Relaxed structures: AgIn3Sb2Te2

The amount of Bi in AgIn3Sb2Te2 was varied, by putting it in place of one Te atom in cells of 32 and 16 atoms. In each cell the atoms and the lattice relaxed.

AgIn3Sb2Te2 (P-4m2), relaxed in N12 (VASP):
{"group": "P-4m2", "cell": {"a": 4.593, "c": 12.992}, "sites": [["Ag", "1a", 0, 0, 0], ["In", "1d", 0, 0, 0.5], ["In", "2f", 0.5, 0.5, 0.2482], ["Sb", "2g", 0, 0.5, 0.3738], ["Te", "2g", 0, 0.5, 0.8803]]}

AgIn3Sb2Te2 (P-4m2), relaxed in r2SCAN+D4 (our DFT code):
{"group": "P-4m2", "cell": {"a": 4.59, "c": 13.007}, "sites": [["Ag", "1a", 0, 0, 0], ["In", "1d", 0, 0, 0.5], ["In", "2f", 0.5, 0.5, 0.2486], ["Sb", "2g", 0, 0.5, 0.3739], ["Te", "2g", 0, 0.5, 0.8796]]}

AgIn3Sb2Te2 (P-4m2), relaxed in HSE06 (our DFT code):
{"group": "P-4m2", "cell": {"a": 4.601, "c": 13.103}, "sites": [["Ag", "1a", 0, 0, 0], ["In", "1d", 0, 0, 0.5], ["In", "2f", 0.5, 0.5, 0.2497], ["Sb", "2g", 0, 0.5, 0.3746], ["Te", "2g", 0, 0.5, 0.8773]]}

AgIn3Sb2Te2 (P-4m2), relaxed in LDA (CP2K):
{"group": "P-4m2", "cell": {"a": 4.55, "c": 12.821}, "sites": [["Ag", "1a", 0, 0, 0], ["In", "1d", 0, 0, 0.5], ["In", "2f", 0.5, 0.5, 0.2478], ["Sb", "2g", 0, 0.5, 0.3735], ["Te", "2g", 0, 0.5, 0.8821]]}

Bi substituting for Te in AgIn3Sb2Te2 (P-4m2), 12.5% Bi, relaxed in r2SCAN (our DFT code):
32
Lattice="0 9.1551 0 -9.253 0 0 4.6265 4.5775 13.1249" pbc="T T T"
Ag -4.627 0.186 0.094
Ag -4.627 4.391 0.094
Te -6.975 4.561 1.576
Te -2.278 4.561 1.576
Te -6.975 9.172 1.576
Te -2.278 9.172 1.576
In -6.968 2.289 3.294
In -2.285 2.289 3.294
In -6.935 6.866 3.256
In -2.318 6.866 3.256
Sb -4.627 2.289 4.876
Sb 0 2.289 4.949
Sb -4.627 6.866 4.885
Sb 0 6.866 4.881
In -4.627 4.572 6.546
In -4.627 9.161 6.546
In 0 4.604 6.581
In 0 9.129 6.581
Sb -2.325 4.535 8.195
Sb 2.325 4.535 8.195
Sb -2.325 9.198 8.195
Sb 2.325 9.198 8.195
In -2.365 6.866 9.777
In 2.365 6.866 9.777
In -2.204 11.444 9.949
In 2.204 11.444 9.949
Te 0 6.866 11.428
Te -4.627 6.866 11.513
Te -4.627 11.444 11.454
Bi 0 11.444 11.799
Ag -4.627 9.194 13.068
Ag -4.627 13.694 13.068

Bi substituting for Te in AgIn3Sb2Te2 (P-4m2), 12.5% Bi, relaxed in PBEsol (our DFT code):
32
Lattice="0 9.1087 0 -9.183 0 0 4.5915 4.5544 12.9786" pbc="T T T"
Ag -4.592 0.19 0.1
Ag -4.592 4.364 0.1
Te -6.926 4.535 1.513
Te -2.257 4.535 1.513
Te -6.926 9.128 1.513
Te -2.257 9.128 1.513
In -6.923 2.277 3.233
In -2.26 2.277 3.233
In -6.883 6.832 3.189
In -2.3 6.832 3.189
Sb -4.591 2.277 4.805
Sb -4.591 6.832 4.816
Sb 0 6.832 4.815
Sb 0 2.277 4.897
In -4.591 4.548 6.466
In 0 4.585 6.512
In -4.591 9.115 6.466
In 0 9.078 6.512
Sb -2.311 4.51 8.119
Sb 2.311 4.51 8.119
Sb -2.311 9.153 8.119
Sb 2.311 9.153 8.119
In -2.35 6.832 9.691
In 2.35 6.832 9.691
In -2.183 11.386 9.86
In 2.183 11.386 9.86
Te 0 6.832 11.335
Te -4.592 6.832 11.434
Te -4.591 11.386 11.368
Bi 0 11.386 11.72
Ag -4.592 9.145 12.918
Ag -4.592 13.627 12.918

Bi substituting for Te in AgIn3Sb2Te2 (P-4m2), 12.5% Bi, relaxed in N12 (VASP):
32
Lattice="0 9.1362 0 -9.2184 0 0 4.6092 4.5681 13.0587" pbc="T T T"
Ag -4.609 0.195 0.116
Ag -4.609 4.373 0.116
Te -6.953 4.55 1.558
Te -2.265 4.55 1.558
Te -6.953 9.155 1.558
Te -2.265 9.155 1.558
In -6.913 6.852 3.229
In -2.306 6.852 3.229
In -6.942 2.284 3.272
In -2.276 2.284 3.272
Sb -4.609 6.852 4.849
Sb -4.609 2.284 4.853
Sb 0 2.284 4.926
Sb 0 6.852 4.857
In -4.609 4.569 6.507
In 0 4.594 6.548
In -4.609 9.136 6.507
In 0 9.111 6.548
Sb -2.319 4.53 8.156
Sb 2.319 4.53 8.156
Sb -2.319 9.174 8.156
Sb 2.319 9.174 8.156
In -2.352 6.852 9.737
In 2.352 6.852 9.737
In -2.215 11.42 9.89
In 2.215 11.42 9.89
Te 0 6.852 11.389
Te -4.609 11.42 11.418
Te -4.609 6.852 11.464
Bi 0 11.42 11.738
Ag -4.609 9.166 12.997
Ag -4.609 13.675 12.997

Bi substituting for Te in AgIn3Sb2Te2 (P-4m2), 12.5% Bi, relaxed in r2SCAN+D4 (our DFT code):
32
Lattice="0 9.1191 0 -9.2186 0 0 4.6093 4.5595 13.0628" pbc="T T T"
Ag -4.609 0.195 0.097
Ag -4.609 4.364 0.097
Te -6.951 4.543 1.563
Te -2.267 4.543 1.563
Te -6.951 9.136 1.563
Te -2.267 9.136 1.563
In -6.908 6.839 3.236
In -2.31 6.839 3.236
In -6.945 2.28 3.275
In -2.274 2.28 3.275
Sb -4.609 2.28 4.847
Sb 0 2.28 4.927
Sb -4.609 6.839 4.861
Sb 0 6.839 4.854
In -4.609 4.551 6.515
In -4.609 9.127 6.515
In 0 4.588 6.551
In 0 9.091 6.551
Sb -2.316 4.515 8.159
Sb 2.316 4.515 8.159
Sb -2.316 9.164 8.159
Sb 2.316 9.164 8.159
In -2.36 6.839 9.731
In 2.36 6.839 9.731
In -2.189 11.399 9.908
In 2.189 11.399 9.908
Te 0 6.839 11.37
Te -4.609 11.399 11.397
Te -4.609 6.839 11.465
Bi 0 11.399 11.761
Ag -4.609 9.16 13.004
Ag -4.609 13.638 13.004

Bi substituting for Te in AgIn3Sb2Te2 (P-4m2), 12.5% Bi, relaxed in HSE06 (our DFT code):
32
Lattice="0 9.1284 0 -9.2448 0 0 4.6224 4.5642 13.1814" pbc="T T T"
Ag -4.622 0.196 0.123
Ag -4.622 4.369 0.123
Te -6.973 4.552 1.61
Te -2.272 4.552 1.61
Te -6.973 9.141 1.61
Te -2.272 9.141 1.61
In -6.958 2.282 3.318
In -2.287 2.282 3.318
In -6.929 6.846 3.288
In -2.316 6.846 3.288
Sb -4.622 2.282 4.905
Sb -4.622 6.846 4.914
Sb 0 6.846 4.911
Sb 0 2.282 4.967
In -4.622 4.559 6.577
In 0 4.586 6.605
In -4.622 9.134 6.577
In 0 9.107 6.605
Sb -2.32 4.526 8.22
Sb 2.32 4.526 8.22
Sb -2.32 9.166 8.22
Sb 2.32 9.166 8.22
In -2.363 6.846 9.81
In 2.363 6.846 9.81
In -2.218 11.411 9.966
In 2.218 11.411 9.966
Te -4.622 6.846 11.532
Te 0 6.846 11.459
Te -4.622 11.411 11.482
Bi 0 11.411 11.799
Ag -4.622 9.163 13.121
Ag -4.622 13.658 13.121

Bi substituting for Te in AgIn3Sb2Te2 (P-4m2), 12.5% Bi, relaxed in LDA (CP2K):
32
Lattice="0 9.0404 0 -9.0979 0 0 4.549 4.5202 12.9192" pbc="T T T"
Ag -4.549 0.149 0.08
Ag -4.549 4.371 0.08
Te -6.858 4.5 1.521
Te -2.239 4.5 1.521
Te -6.858 9.06 1.521
Te -2.239 9.06 1.521
In -6.856 2.26 3.232
In -2.242 2.26 3.232
In -6.823 6.78 3.187
In -2.275 6.78 3.187
Sb -4.549 2.26 4.797
Sb -4.549 6.78 4.798
Sb 0 6.78 4.806
Sb 0 2.26 4.882
In -4.549 4.519 6.436
In -4.549 9.042 6.436
In 0 4.548 6.484
In 0 9.013 6.484
Sb -2.291 4.483 8.079
Sb 2.291 4.483 8.079
Sb -2.291 9.078 8.079
Sb 2.291 9.078 8.079
In -2.32 6.78 9.645
In 2.32 6.78 9.645
In -2.173 11.301 9.788
In 2.173 11.301 9.788
Te 0 6.78 11.293
Te -4.549 11.301 11.314
Te -4.549 6.78 11.375
Bi 0 11.301 11.61
Ag -4.549 9.072 12.865
Ag -4.549 13.529 12.865

Bi substituting for Te in AgIn3Sb2Te2 (P-4m2), 25% Bi, relaxed in r2SCAN (our DFT code):
16
Lattice="-4.6474 4.5283 0 -4.6474 -4.5283 0 4.6474 0 13.2291" pbc="T T T"
Ag -4.647 -4.298 0.046
Ag -4.647 -0.23 0.046
Te -6.971 0 1.584
Te -2.324 0 1.584
In -2.312 -2.264 3.315
In -2.335 2.264 3.315
Sb -4.647 -2.264 4.917
Sb -4.647 2.264 4.933
In -4.647 0.002 6.618
In 0 -0.002 6.618
Sb -2.324 0 8.235
Sb 2.324 0 8.235
In -2.48 -2.264 9.942
In -2.168 2.264 9.942
Te 0 -2.264 11.429
Bi 0 2.264 11.846

Bi substituting for Te in AgIn3Sb2Te2 (P-4m2), 25% Bi, relaxed in PBEsol (our DFT code):
16
Lattice="-4.6226 4.5011 0 -4.6226 -4.5011 0 4.6226 0 13.057" pbc="T T T"
Ag -4.623 -4.266 0.058
Ag -4.623 -0.236 0.058
Te -6.934 0 1.513
Te -2.311 0 1.513
In -2.297 -2.251 3.246
In -2.325 2.251 3.246
Sb -4.623 -2.251 4.836
Sb -4.623 2.251 4.859
In -4.623 0 6.532
In 0 0 6.532
Sb -2.311 0 8.14
Sb 2.311 0 8.14
In -2.472 -2.251 9.839
In -2.151 2.251 9.839
Te 0 -2.251 11.305
Bi 0 2.251 11.745

Bi substituting for Te in AgIn3Sb2Te2 (P-4m2), 25% Bi, relaxed in N12 (VASP):
16
Lattice="-4.6359 4.5221 0 -4.6359 -4.5221 0 4.6359 0 13.158" pbc="T T T"
Ag -4.636 -4.292 0.07
Ag -4.636 -0.23 0.07
Te -6.954 0 1.569
Te -2.318 0 1.569
In -2.302 -2.261 3.291
In -2.334 2.261 3.291
Sb -4.636 -2.261 4.88
Sb -4.636 2.261 4.91
In -4.636 -0.005 6.575
In 0 0.005 6.575
Sb -2.318 0 8.187
Sb 2.318 0 8.187
In -2.449 -2.261 9.883
In -2.187 2.261 9.883
Te 0 -2.261 11.395
Bi 0 2.261 11.773

Bi substituting for Te in AgIn3Sb2Te2 (P-4m2), 25% Bi, relaxed in r2SCAN+D4 (our DFT code):
16
Lattice="-4.6305 4.507 0 -4.6305 -4.507 0 4.6305 0 13.1696" pbc="T T T"
Ag -4.63 -4.264 0.047
Ag -4.63 -0.243 0.047
Te -6.946 0 1.57
Te -2.315 0 1.57
In -2.304 -2.254 3.297
In -2.326 2.254 3.297
Sb -4.63 -2.254 4.893
Sb -4.63 2.254 4.907
In -4.63 0.004 6.589
In 0 -0.004 6.589
Sb -2.315 0 8.2
Sb 2.315 0 8.2
In -2.481 -2.254 9.902
In -2.15 2.254 9.902
Te 0 -2.254 11.366
Bi 0 2.254 11.811

Bi substituting for Te in AgIn3Sb2Te2 (P-4m2), 25% Bi, relaxed in HSE06 (our DFT code):
16
Lattice="-4.6433 4.5123 0 -4.6433 -4.5123 0 4.6433 0 13.2839" pbc="T T T"
Ag -4.643 -4.287 0.061
Ag -4.643 -0.225 0.061
Te -6.965 0 1.619
Te -2.322 0 1.619
In -2.307 -2.256 3.344
In -2.336 2.256 3.344
Sb -4.643 -2.256 4.939
Sb -4.643 2.256 4.962
In -4.643 -0.002 6.643
In 0 0.002 6.643
Sb -2.322 0 8.257
Sb 2.322 0 8.257
In -2.463 -2.256 9.963
In -2.18 2.256 9.963
Te 0 -2.256 11.469
Bi 0 2.256 11.841

Bi substituting for Te in AgIn3Sb2Te2 (P-4m2), 25% Bi, relaxed in LDA (CP2K):
16
Lattice="-4.5813 4.4692 0 -4.5813 -4.4692 0 4.5813 0 12.986" pbc="T T T"
Ag -4.581 -4.276 0.049
Ag -4.581 -0.193 0.049
Te -6.872 0 1.521
Te -2.291 0 1.521
In -2.277 -2.235 3.242
In -2.304 2.235 3.242
Sb -4.581 -2.235 4.819
Sb -4.581 2.235 4.843
In -4.581 -0.002 6.497
In 0 0.002 6.497
Sb -2.291 0 8.094
Sb 2.291 0 8.094
In -2.434 -2.235 9.772
In -2.148 2.235 9.772
Te 0 -2.235 11.257
Bi 0 2.235 11.632
